Relaxed structures from a DFT study of Nb on Mo's site at the 1/2⟨111⟩ 71° mixed dislocation in Mo (Im-3m)

They can include metastable forms and reference structures, such as a clean host or a free molecule. Learned potentials proposed many of the starting structures, and made any amorphous part.

The defect in the dipole's cell (Mo608Nb), relaxed in PBEsol with the first 411 atoms held:
609
Lattice="37.2058 0 -0.4518 1.2365 31.0146 0.4354 0 0 8.1315" pbc="T T T"
Mo 25.064 1.937 -0.149
Mo 32.927 1.933 -0.083
Mo 28.993 4.07 -0.117
Mo 36.82 4.25 -0.085
Mo 21.181 4.267 -0.144
Mo 25.13 6.333 -0.12
Mo 32.86 6.316 -0.112
Mo 17.371 6.608 -0.111
Mo 28.992 8.49 -0.117
Mo 36.648 8.634 -0.127
Mo 21.357 8.67 -0.1
Mo 13.905 9.036 0.001
Mo 17.725 11.089 -0.047
Mo 14.124 13.567 0.037
Mo 17.855 15.637 0.018
Mo 10.41 11.468 0.111
Mo 10.399 15.875 0.106
Mo 6.924 9.01 0.228
Mo 6.688 13.537 0.182
Mo 22.271 30.952 0.219
Mo 3.434 6.584 0.337
Mo 3.089 11.046 0.273
Mo 30.23 30.675 0.32
Mo 3.693 2.279 0.429
Mo 7.634 4.643 0.438
Mo 38.205 30.953 0.424
Mo 7.77 0.3 0.521
Mo 15.705 0.194 0.643
Mo 11.747 2.535 0.604
Mo 19.779 2.158 0.719
Mo 15.888 4.507 0.737
Mo 11.963 6.821 0.708
Mo 27.685 1.873 0.775
Mo 35.569 2.031 0.842
Mo 31.592 4.093 0.797
Mo 23.794 4.17 0.767
Mo 27.705 6.286 0.785
Mo 35.445 6.386 0.794
Mo 19.969 6.503 0.786
Mo 31.546 8.502 0.784
Mo 23.896 8.584 0.795
Mo 16.336 8.886 0.841
Mo 20.198 10.967 0.831
Mo 16.582 13.432 0.902
Mo 5.072 28.987 0.946
Mo 9.275 9.206 1.041
Mo 12.848 11.391 0.952
Mo 9.16 13.642 1.036
Mo 12.898 15.846 0.98
Mo 16.654 17.957 0.961
Mo 9.136 18.08 1.014
Mo 5.331 20.204 1.024
Mo 12.914 20.298 0.997
Mo 16.745 22.435 0.993
Mo 9.094 22.517 1.004
Mo 5.196 24.632 0.994
Mo 12.935 24.733 1.003
Mo 16.847 26.849 1.021
Mo 9.049 26.926 0.991
Mo 12.955 29.146 1.013
Mo 5.542 11.198 1.137
Mo 5.418 15.718 1.07
Mo 20.862 28.861 1.069
Mo 24.936 30.825 1.146
Mo 6.079 6.699 1.244
Mo 1.978 8.735 1.219
Mo 2.253 4.361 1.279
Mo 32.871 30.719 1.268
Mo 2.436 0.066 1.365
Mo 6.379 2.417 1.367
Mo 36.948 28.74 1.36
Mo 10.411 0.344 1.469
Mo 10.405 4.759 1.465
Mo 18.37 0.067 1.57
Mo 22.428 2.039 1.639
Mo 14.434 2.425 1.569
Mo 30.302 1.872 1.702
Mo 26.396 4.1 1.68
Mo 34.199 4.157 1.712
Mo 18.549 4.379 1.656
Mo 30.28 6.28 1.691
Mo 22.553 6.41 1.687
Mo 14.726 6.717 1.691
Mo 26.442 8.519 1.693
Mo 34.1 8.553 1.686
Mo 18.83 8.77 1.719
Mo 22.694 10.862 1.719
Mo 15.277 11.234 1.798
Mo 19.039 13.299 1.776
Mo 19.135 17.845 1.843
Mo 11.562 9.219 1.891
Mo 11.65 13.653 1.893
Mo 7.902 15.827 1.942
Mo 15.384 15.757 1.855
Mo 11.649 18.09 1.903
Mo 15.437 20.244 1.889
Mo 7.852 20.278 1.916
Mo 19.283 22.349 1.888
Mo 3.993 22.384 1.915
Mo 11.648 22.529 1.905
Mo 7.78 24.703 1.9
Mo 15.511 24.686 1.909
Mo 3.821 26.769 1.873
Mo 19.46 26.752 1.932
Mo 11.648 26.949 1.905
Mo 7.714 29.086 1.871
Mo 15.577 29.082 1.937
Mo 7.973 11.368 1.982
Mo 4.231 13.387 2.03
Mo 4.138 17.908 1.959
Mo 23.527 28.731 1.992
Mo 0.83 6.478 2.149
Mo 4.482 8.855 2.097
Mo 0.609 10.919 2.105
Mo 27.591 30.718 2.084
Mo 1.02 2.149 2.216
Mo 4.919 4.491 2.198
Mo 8.834 6.815 2.218
Mo 35.532 30.827 2.206
Mo 5.109 0.192 2.293
Mo 9.07 2.532 2.331
Mo 13.05 0.301 2.416
Mo 17.114 2.289 2.507
Mo 13.177 4.653 2.495
Mo 25.064 1.937 2.562
Mo 32.927 1.933 2.628
Mo 28.993 4.07 2.593
Mo 36.82 4.25 2.625
Mo 21.181 4.267 2.567
Mo 25.13 6.333 2.59
Mo 32.86 6.316 2.599
Mo 17.371 6.608 2.6
Mo 28.992 8.49 2.594
Mo 36.648 8.634 2.584
Mo 21.357 8.67 2.61
Mo 13.905 9.036 2.712
Mo 17.725 11.089 2.663
Mo 14.124 13.567 2.748
Mo 17.855 15.637 2.729
Mo 2.414 28.87 2.735
Mo 10.41 11.467 2.822
Mo 10.399 15.875 2.816
Mo 6.629 18.014 2.839
Mo 14.158 18.044 2.789
Mo 17.947 20.157 2.78
Mo 10.383 20.311 2.812
Mo 6.541 22.465 2.813
Mo 14.199 22.5 2.805
Mo 18.088 24.609 2.811
Mo 10.36 24.739 2.807
Mo 6.441 26.862 2.786
Mo 14.244 26.919 2.819
Mo 10.339 29.147 2.796
Mo 6.924 9.01 2.939
Mo 6.688 13.537 2.893
Mo 18.212 28.98 2.86
Mo 22.271 30.952 2.93
Mo 3.434 6.584 3.047
Mo 3.089 11.046 2.983
Mo 30.23 30.675 3.031
Mo 3.693 2.279 3.139
Mo 7.634 4.643 3.148
Mo 38.205 30.953 3.135
Mo 7.77 0.3 3.232
Mo 11.747 2.535 3.315
Mo 15.705 0.194 3.353
Mo 19.779 2.158 3.43
Mo 15.888 4.507 3.448
Mo 11.963 6.821 3.419
Mo 27.685 1.873 3.485
Mo 31.592 4.093 3.508
Mo 23.794 4.17 3.477
Mo 27.705 6.286 3.495
Mo 35.445 6.386 3.505
Mo 19.969 6.503 3.497
Mo 31.546 8.502 3.495
Mo 23.896 8.584 3.505
Mo 20.198 10.967 3.542
Mo 35.569 2.031 3.553
Mo 16.336 8.886 3.552
Mo 16.582 13.432 3.612
Mo 12.848 11.391 3.662
Mo 9.16 13.642 3.746
Mo 12.898 15.846 3.691
Mo 16.654 17.957 3.672
Mo 9.136 18.08 3.725
Mo 5.331 20.204 3.735
Mo 12.914 20.298 3.707
Mo 16.745 22.435 3.704
Mo 9.094 22.517 3.714
Mo 5.196 24.632 3.704
Mo 12.935 24.733 3.714
Mo 16.847 26.849 3.732
Mo 9.049 26.926 3.701
Mo 5.072 28.987 3.657
Mo 12.955 29.146 3.724
Mo 9.274 9.205 3.752
Mo 5.542 11.198 3.848
Mo 5.418 15.718 3.78
Mo 20.862 28.861 3.78
Mo 1.978 8.735 3.929
Mo 24.936 30.825 3.857
Mo 2.253 4.361 3.99
Mo 6.079 6.699 3.954
Mo 32.871 30.719 3.978
Mo 2.436 0.066 4.075
Mo 6.379 2.417 4.078
Mo 36.948 28.74 4.071
Mo 10.411 0.344 4.179
Mo 10.405 4.759 4.176
Mo 18.37 0.067 4.28
Mo 22.428 2.039 4.349
Mo 14.434 2.425 4.279
Mo 30.302 1.872 4.413
Mo 26.396 4.1 4.39
Mo 34.199 4.157 4.423
Mo 18.549 4.379 4.367
Mo 30.28 6.28 4.402
Mo 22.553 6.41 4.398
Mo 14.726 6.717 4.402
Mo 26.442 8.519 4.404
Mo 34.1 8.553 4.396
Mo 18.83 8.77 4.429
Mo 22.694 10.862 4.429
Mo 15.277 11.234 4.509
Mo 19.039 13.299 4.487
Mo 11.562 9.219 4.602
Mo 11.65 13.653 4.603
Mo 15.384 15.757 4.565
Mo 19.135 17.845 4.553
Mo 11.649 18.09 4.613
Mo 15.437 20.244 4.6
Mo 7.852 20.278 4.627
Mo 19.283 22.349 4.599
Mo 3.993 22.384 4.626
Mo 11.648 22.529 4.616
Mo 7.78 24.703 4.61
Mo 15.511 24.686 4.619
Mo 3.821 26.769 4.584
Mo 19.46 26.752 4.642
Mo 11.648 26.949 4.616
Mo 7.714 29.086 4.581
Mo 15.577 29.082 4.647
Mo 7.973 11.368 4.693
Mo 4.231 13.387 4.741
Mo 7.902 15.827 4.653
Mo 4.138 17.908 4.669
Mo 23.527 28.731 4.703
Mo 4.482 8.855 4.808
Mo 0.609 10.919 4.816
Mo 27.591 30.718 4.794
Mo 1.02 2.149 4.926
Mo 4.919 4.491 4.909
Mo 0.83 6.478 4.86
Mo 8.834 6.815 4.928
Mo 35.532 30.827 4.917
Mo 5.109 0.192 5.004
Mo 9.07 2.532 5.041
Mo 13.05 0.301 5.126
Mo 17.114 2.289 5.218
Mo 13.177 4.653 5.205
Mo 25.064 1.937 5.272
Mo 32.927 1.933 5.338
Mo 28.993 4.07 5.304
Mo 36.82 4.25 5.336
Mo 21.181 4.267 5.277
Mo 25.13 6.333 5.301
Mo 32.86 6.316 5.309
Mo 17.371 6.608 5.31
Mo 28.992 8.49 5.304
Mo 36.648 8.634 5.294
Mo 21.357 8.67 5.321
Mo 13.905 9.036 5.422
Mo 17.725 11.089 5.374
Mo 17.855 15.637 5.439
Mo 2.414 28.87 5.445
Mo 10.41 11.467 5.532
Mo 14.124 13.567 5.459
Mo 10.399 15.875 5.527
Mo 14.158 18.044 5.5
Mo 17.947 20.157 5.49
Mo 10.383 20.311 5.522
Mo 6.541 22.465 5.524
Mo 14.199 22.5 5.516
Mo 18.088 24.609 5.522
Mo 10.36 24.739 5.518
Mo 6.441 26.862 5.497
Mo 14.244 26.919 5.529
Mo 10.339 29.147 5.507
Mo 6.924 9.01 5.649
Mo 6.688 13.537 5.603
Mo 6.629 18.014 5.55
Mo 18.212 28.98 5.57
Mo 22.271 30.952 5.64
Mo 3.089 11.046 5.694
Mo 30.23 30.675 5.741
Mo 3.693 2.279 5.85
Mo 3.434 6.584 5.758
Mo 38.205 30.953 5.845
Mo 7.77 0.3 5.942
Mo 7.634 4.642 5.859
Mo 11.747 2.535 6.025
Mo 15.705 0.194 6.064
Mo 19.779 2.158 6.14
Mo 11.963 6.821 6.129
Mo 27.685 1.873 6.196
Mo 31.592 4.093 6.218
Mo 23.794 4.17 6.188
Mo 15.888 4.507 6.158
Mo 27.705 6.286 6.206
Mo 35.445 6.386 6.215
Mo 19.969 6.503 6.207
Mo 31.546 8.502 6.205
Mo 23.896 8.584 6.216
Mo 35.569 2.031 6.263
Mo 16.336 8.886 6.262
Mo 20.198 10.967 6.252
Mo 16.582 13.432 6.323
Mo 12.848 11.39 6.373
Mo 12.898 15.846 6.401
Mo 16.654 17.957 6.382
Mo 9.136 18.08 6.435
Mo 5.331 20.204 6.445
Mo 12.914 20.298 6.418
Mo 16.745 22.435 6.415
Mo 9.094 22.517 6.425
Mo 5.196 24.632 6.415
Mo 12.935 24.733 6.424
Mo 16.847 26.849 6.442
Mo 9.049 26.926 6.412
Mo 5.072 28.987 6.367
Mo 12.955 29.146 6.434
Mo 9.274 9.206 6.463
Mo 9.16 13.642 6.457
Mo 5.418 15.718 6.491
Mo 20.862 28.861 6.49
Mo 1.978 8.735 6.64
Mo 5.542 11.198 6.558
Mo 24.936 30.826 6.567
Mo 2.253 4.361 6.7
Mo 6.079 6.699 6.665
Mo 32.871 30.719 6.689
Mo 2.436 0.066 6.786
Mo 6.379 2.417 6.789
Mo 36.948 28.74 6.781
Mo 10.411 0.344 6.89
Mo 10.405 4.758 6.887
Mo 18.37 0.067 6.991
Mo 14.434 2.425 6.99
Mo 30.302 1.872 7.124
Mo 22.428 2.039 7.06
Mo 26.396 4.1 7.101
Mo 34.199 4.157 7.134
Mo 18.549 4.379 7.078
Mo 30.28 6.28 7.113
Mo 22.553 6.41 7.109
Mo 14.726 6.717 7.113
Mo 26.442 8.519 7.115
Mo 34.1 8.553 7.107
Mo 18.83 8.77 7.14
Mo 22.694 10.862 7.14
Mo 15.277 11.234 7.22
Mo 19.039 13.299 7.198
Mo 11.562 9.219 7.313
Mo 11.65 13.653 7.314
Mo 15.384 15.757 7.276
Mo 19.135 17.845 7.264
Mo 11.649 18.09 7.324
Mo 15.437 20.244 7.311
Mo 7.852 20.278 7.338
Mo 19.283 22.349 7.31
Mo 3.993 22.384 7.337
Mo 11.648 22.529 7.327
Mo 7.78 24.703 7.321
Mo 15.511 24.686 7.33
Mo 3.821 26.769 7.295
Mo 11.648 26.949 7.327
Mo 7.714 29.086 7.292
Mo 7.973 11.368 7.404
Mo 7.902 15.827 7.364
Mo 4.138 17.908 7.38
Mo 19.46 26.752 7.353
Mo 23.527 28.731 7.413
Mo 15.577 29.082 7.358
Mo 4.482 8.855 7.519
Mo 0.609 10.919 7.527
Mo 4.231 13.387 7.452
Mo 27.591 30.718 7.504
Mo 1.02 2.149 7.637
Mo 4.919 4.491 7.62
Mo 0.83 6.478 7.571
Mo 8.834 6.815 7.639
Mo 35.532 30.827 7.627
Mo 5.109 0.192 7.715
Mo 13.05 0.301 7.837
Mo 9.07 2.532 7.752
Mo 17.114 2.289 7.929
Mo 13.177 4.653 7.916
Mo 14.158 18.044 8.211
Mo 17.947 20.157 8.201
Mo 10.383 20.311 8.233
Mo 6.541 22.465 8.235
Mo 14.199 22.5 8.227
Mo 18.088 24.609 8.233
Mo 10.36 24.739 8.229
Mo 6.441 26.862 8.208
Mo 14.244 26.919 8.24
Mo 2.414 28.87 8.156
Mo 10.339 29.147 8.218
Mo 6.629 18.014 8.261
Mo 18.212 28.98 8.281
Mo 36.503 13.11 -0.17
Mo 32.74 15.188 -0.152
Mo 32.789 10.74 -0.128
Mo 25.203 10.774 -0.101
Mo 28.991 12.927 -0.114
Mo 21.506 13.174 -0.055
Mo 25.256 15.261 -0.066
Mo 28.985 17.351 -0.097
Mo 21.601 17.72 0.012
Mo 25.36 19.785 -0.006
Mo 21.809 22.249 0.071
Mo 25.915 24.302 0.097
Mo 22.092 26.64 0.132
Mo 2.95 15.581 0.2
Mo 26.206 28.595 0.22
Mo 30.236 26.264 0.323
Mo 34.262 28.602 0.422
Mo 34.563 24.321 0.544
Mo 35.101 19.819 0.65
Mo 35.223 15.299 0.719
Mo 31.368 21.821 0.75
Mo 27.727 10.719 0.792
Mo 35.31 10.814 0.765
Mo 31.505 12.936 0.774
Mo 23.986 13.062 0.827
Mo 27.744 15.174 0.807
Mo 31.483 17.369 0.758
Mo 27.786 19.63 0.846
Mo 20.32 15.509 0.894
Mo 24.058 17.586 0.888
Mo 24.302 22.133 0.949
Mo 20.442 20.052 0.958
Mo 1.458 22.284 1.021
Mo 20.672 24.516 1.002
Mo 1.183 26.657 0.961
Mo 1.666 17.775 1.082
Mo 28.675 24.202 1.08
Mo 24.752 26.512 1.051
Mo 1.771 13.242 1.158
Mo 28.893 28.485 1.184
Mo 33.009 26.378 1.351
Mo 37.556 19.973 1.516
Mo 37.208 24.435 1.452
Mo 37.692 15.437 1.589
Mo 33.956 17.478 1.608
Mo 33.72 22.01 1.56
Mo 30.257 10.706 1.687
Mo 26.481 12.972 1.71
Mo 34.013 13.003 1.66
Mo 30.243 15.139 1.685
Mo 30.23 19.551 1.695
Mo 22.785 15.381 1.77
Mo 26.513 17.451 1.754
Mo 22.914 19.93 1.836
Mo 26.731 21.983 1.792
Mo 23.269 24.411 1.9
Mo 27.461 26.369 2.004
Mo 31.572 28.488 2.168
Mo 31.811 24.208 2.283
Mo 35.724 26.528 2.301
Mo 36.161 22.164 2.401
Mo 36.504 13.109 2.54
Mo 36.412 17.631 2.468
Mo 32.675 19.651 2.515
Mo 32.789 10.739 2.583
Mo 25.204 10.775 2.61
Mo 28.991 12.927 2.595
Mo 32.74 15.188 2.559
Mo 25.256 15.261 2.643
Mo 28.989 17.36 2.608
Mo 29.078 21.805 2.609
Mo 21.505 13.174 2.656
Mo 21.601 17.719 2.723
Mo 25.36 19.785 2.704
Mo 2.827 20.099 2.846
Mo 21.809 22.249 2.781
Mo 25.914 24.303 2.808
Mo 2.605 24.541 2.802
Mo 22.092 26.64 2.843
Mo 2.95 15.58 2.911
Mo 26.206 28.595 2.93
Mo 30.236 26.262 3.033
Mo 34.263 28.603 3.132
Mo 34.563 24.321 3.256
Mo 35.222 15.299 3.43
Mo 35.103 19.82 3.359
Mo 27.727 10.719 3.503
Mo 35.31 10.814 3.475
Mo 31.505 12.937 3.486
Mo 23.986 13.061 3.538
Mo 27.74 15.168 3.517
Mo 31.484 17.371 3.462
Mo 27.787 19.629 3.55
Mo 31.367 21.819 3.458
Mo 20.32 15.509 3.605
Mo 24.058 17.586 3.599
Mo 20.443 20.052 3.669
Mo 24.302 22.133 3.66
Mo 1.459 22.284 3.732
Mo 20.672 24.515 3.713
Mo 1.183 26.657 3.671
Mo 1.666 17.776 3.793
Mo 28.674 24.202 3.788
Mo 24.752 26.512 3.762
Mo 1.771 13.242 3.869
Mo 28.894 28.485 3.895
Mo 33.011 26.38 4.061
Mo 37.553 19.973 4.226
Mo 37.208 24.435 4.162
Mo 37.692 15.437 4.299
Mo 33.957 17.481 4.315
Mo 33.722 22.009 4.267
Mo 30.257 10.706 4.397
Mo 26.482 12.973 4.42
Mo 34.013 13.001 4.37
Mo 30.24 15.139 4.391
Mo 30.232 19.551 4.37
Mo 22.785 15.381 4.481
Mo 26.515 17.448 4.461
Mo 22.912 19.929 4.547
Mo 26.732 21.984 4.499
Mo 23.269 24.411 4.61
Mo 27.463 26.368 4.714
Mo 31.572 28.488 4.879
Mo 31.81 24.208 4.992
Mo 35.724 26.528 5.012
Mo 36.161 22.164 5.112
Mo 36.412 17.631 5.179
Mo 32.675 19.652 5.219
Mo 32.789 10.74 5.294
Mo 25.204 10.775 5.32
Mo 28.991 12.926 5.307
Mo 36.503 13.11 5.251
Mo 32.737 15.194 5.269
Mo 28.989 17.358 5.312
Mo 29.077 21.808 5.317
Mo 21.506 13.174 5.367
Mo 25.256 15.261 5.355
Mo 21.601 17.719 5.434
Mo 25.362 19.784 5.414
Mo 21.809 22.249 5.492
Mo 25.914 24.303 5.519
Mo 2.605 24.541 5.512
Mo 2.95 15.581 5.621
Mo 2.827 20.1 5.556
Mo 22.092 26.64 5.554
Mo 26.207 28.594 5.641
Mo 30.237 26.264 5.744
Mo 34.263 28.603 5.843
Mo 34.562 24.32 5.966
Mo 35.223 15.3 6.14
Mo 35.102 19.82 6.069
Mo 27.727 10.72 6.213
Mo 35.31 10.813 6.186
Mo 31.505 12.937 6.195
Mo 23.986 13.062 6.248
Mo 27.741 15.169 6.227
Mo 31.487 17.362 6.168
Mo 31.368 21.833 6.16
Mo 20.32 15.509 6.315
Mo 24.059 17.586 6.309
Mo 27.777 19.629 6.254
Mo 20.441 20.052 6.379
Mo 24.304 22.132 6.37
Mo 1.458 22.284 6.443
Mo 20.672 24.515 6.424
Mo 1.183 26.657 6.382
Mo 1.665 17.776 6.503
Mo 28.679 24.207 6.497
Mo 24.752 26.512 6.473
Mo 1.771 13.242 6.58
Mo 28.894 28.485 6.605
Mo 33.008 26.378 6.772
Mo 37.553 19.973 6.937
Mo 37.208 24.435 6.873
Mo 37.692 15.437 7.009
Mo 33.956 17.48 7.027
Mo 33.719 22.01 6.98
Mo 30.257 10.706 7.108
Mo 26.482 12.975 7.131
Mo 34.012 13.004 7.08
Mo 30.241 15.139 7.104
Nb 30.231 19.557 7.099
Mo 22.785 15.381 7.191
Mo 26.514 17.45 7.173
Mo 26.734 21.984 7.211
Mo 22.915 19.929 7.257
Mo 23.269 24.411 7.321
Mo 27.463 26.368 7.425
Mo 31.572 28.488 7.589
Mo 31.807 24.212 7.707
Mo 35.723 26.528 7.722
Mo 36.16 22.163 7.822
Mo 36.411 17.631 7.89
Mo 32.685 19.651 7.942
Mo 29.077 21.821 8.039
Mo 2.605 24.541 8.223
Mo 2.828 20.099 8.267
